Relaxed structures: Fm-3m Al(100) on Fd-3m Ti2C(100)

9 cells of Al(100) on 2 of Ti2C(100), with [01-1] along [001]; the film is strained by +2.1% and +2.1% in the plane and −2.0% along its normal. The learned potential PET-MAD placed the film on the substrate, for up to three pairs of terminations. DFT then relaxed up to 6 Å on each side of the interface, with the rest of the substrate held and the rest of the film rigid, and the same atoms of each slab alone.

The strained slab of Fm-3m Al(100) alone (Al54), relaxed in r2SCAN+rVV10:
54
Lattice="6.0895 6.0895 0 -6.0895 6.0895 0 0 0 23.04" pbc="T T F"
Al -0.675 1.056 6.61
Al -2.705 3.086 6.61
Al 1.355 3.086 6.61
Al -4.734 5.116 6.61
Al -0.675 5.116 6.61
Al 3.385 5.116 6.61
Al -2.705 7.146 6.61
Al 1.355 7.146 6.61
Al -0.675 9.176 6.61
Al -0.675 3.086 8.552
Al -2.705 5.116 8.552
Al 1.355 5.116 8.552
Al -4.735 7.146 8.552
Al -0.675 7.146 8.552
Al 3.385 7.146 8.552
Al -2.705 9.176 8.552
Al 1.355 9.176 8.552
Al -0.675 11.206 8.552
Al -0.675 1.056 10.458
Al -2.705 3.086 10.458
Al 1.355 3.086 10.458
Al -4.735 5.116 10.458
Al -0.675 5.116 10.458
Al 3.384 5.116 10.458
Al -2.705 7.146 10.458
Al 1.354 7.146 10.458
Al -0.675 9.176 10.458
Al -0.676 3.087 12.513
Al -2.706 5.116 12.513
Al 1.354 5.116 12.513
Al -4.736 7.146 12.513
Al -0.676 7.146 12.513
Al 3.383 7.146 12.513
Al -2.706 9.176 12.513
Al 1.354 9.176 12.513
Al -0.676 11.206 12.513
Al -0.675 1.056 14.492
Al -2.705 3.086 14.492
Al 1.355 3.086 14.492
Al -4.734 5.116 14.492
Al -0.675 5.116 14.492
Al 3.385 5.116 14.492
Al -2.705 7.146 14.492
Al 1.355 7.146 14.492
Al -0.675 9.176 14.492
Al -0.674 3.085 16.489
Al -2.704 5.115 16.489
Al 1.355 5.115 16.489
Al -4.734 7.145 16.489
Al -0.674 7.145 16.489
Al 3.385 7.145 16.489
Al -2.704 9.175 16.489
Al 1.355 9.175 16.489
Al -0.674 11.204 16.489
